Relaxed crystal structures

BrF5 (Cmc21), relaxed in HSE06+D3:
{"group": "Cmc2_1", "cell": {"a": 6.577, "b": 7.416, "c": 7.874}, "sites": [["Br", "4a", 0, 0.1738, 0], ["F", "4a", 0, 0.0285, 0.1829], ["F", "4a", 0, 0.3413, 0.1468], ["F", "4a", 0, 0.3489, 0.8498], ["F", "8b", 0.232, 0.3088, 0.513]]}

NaBrF4 (I4/mcm), relaxed in HSE06+D3:
{"group": "I4/mcm", "cell": {"a": 5.73, "c": 10.338}, "sites": [["Na", "4a", 0, 0, 0.25], ["Br", "4d", 0, 0.5, 0], ["F", "16l", 0.1641, 0.6641, 0.1305]]}

DyBrF2 (R-3m), relaxed in HSE06+D3:
{"group": "R-3m", "cell": {"a": 3.907, "c": 30.705}, "sites": [["Dy", "6c", 0, 0, 0.1123], ["Br", "6c", 0, 0, 0.2843], ["F", "6c", 0, 0, 0.1855], ["F", "6c", 0, 0, 0.4501]]}

InBrF2 (C2/m), relaxed in HSE06+D3:
{"group": "C2/m", "cell": {"a": 5.534, "b": 11.18, "c": 5.416, "beta": 98.82}, "sites": [["In", "4g", 0, 0.1661, 0], ["Br", "4i", 0.2314, 0, 0.283], ["F", "8j", 0.2141, 0.2998, 0.2049]]}

CsBrF6 (R-3), relaxed in HSE06+D3:
{"group": "R-3", "cell": {"a": 7.887, "c": 8.058}, "sites": [["Cs", "3a", 0, 0, 0], ["Br", "3b", 0, 0, 0.5], ["F", "18f", 0.0613, 0.2141, 0.6353]]}

RbSbBrF3 (P-1), relaxed in HSE06+D3:
{"group": "P-1", "cell": {"a": 4.42, "b": 7.599, "c": 8.882, "alpha": 110.31, "beta": 100.53, "gamma": 103.8}, "sites": [["Rb", "2i", 0.0118, 0.1918, 0.347], ["Sb", "2i", 0.3073, 0.659, 0.2055], ["Br", "2i", 0.4289, 0.2627, 0.0658], ["F", "2i", 0.2213, 0.2631, 0.6989], ["F", "2i", 0.3007, 0.6177, 0.4129], ["F", "2i", 0.3949, 0.9452, 0.3178]]}

CsBrF4 (Immm), relaxed in HSE06+D3:
{"group": "Immm", "cell": {"a": 5.586, "b": 6.89, "c": 12.228}, "sites": [["Cs", "4i", 0, 0, 0.2186], ["Br", "2b", 0, 0.5, 0.5], ["Br", "2d", 0.5, 0, 0.5], ["F", "4g", 0, 0.2267, 0], ["F", "4j", 0.5, 0, 0.3447], ["F", "8l", 0, 0.3086, 0.3892]]}

KBrF4 (I4/mcm), relaxed in HSE06+D3:
{"group": "I4/mcm", "cell": {"a": 6.146, "c": 11.082}, "sites": [["K", "4a", 0, 0, 0.25], ["Br", "4d", 0, 0.5, 0], ["F", "16l", 0.1538, 0.6538, 0.1208]]}

GeBrF3 (Cmc21), relaxed in HSE06+D3:
{"group": "Cmc2_1", "cell": {"a": 7.115, "b": 6.445, "c": 9.476}, "sites": [["Ge", "4a", 0, 0.0543, 0], ["Br", "4a", 0, 0.321, 0.148], ["F", "4a", 0, 0.1785, 0.5844], ["F", "8b", 0.1908, 0.0523, 0.892]]}

BrF3 (Cmc21), relaxed in HSE06+D3:
{"group": "Cmc2_1", "cell": {"a": 5.509, "b": 7.618, "c": 6.41}, "sites": [["Br", "4a", 0, 0.1593, 0], ["F", "4a", 0, 0.0574, 0.6588], ["F", "4a", 0, 0.2628, 0.2405], ["F", "4a", 0, 0.3713, 0.8814]]}
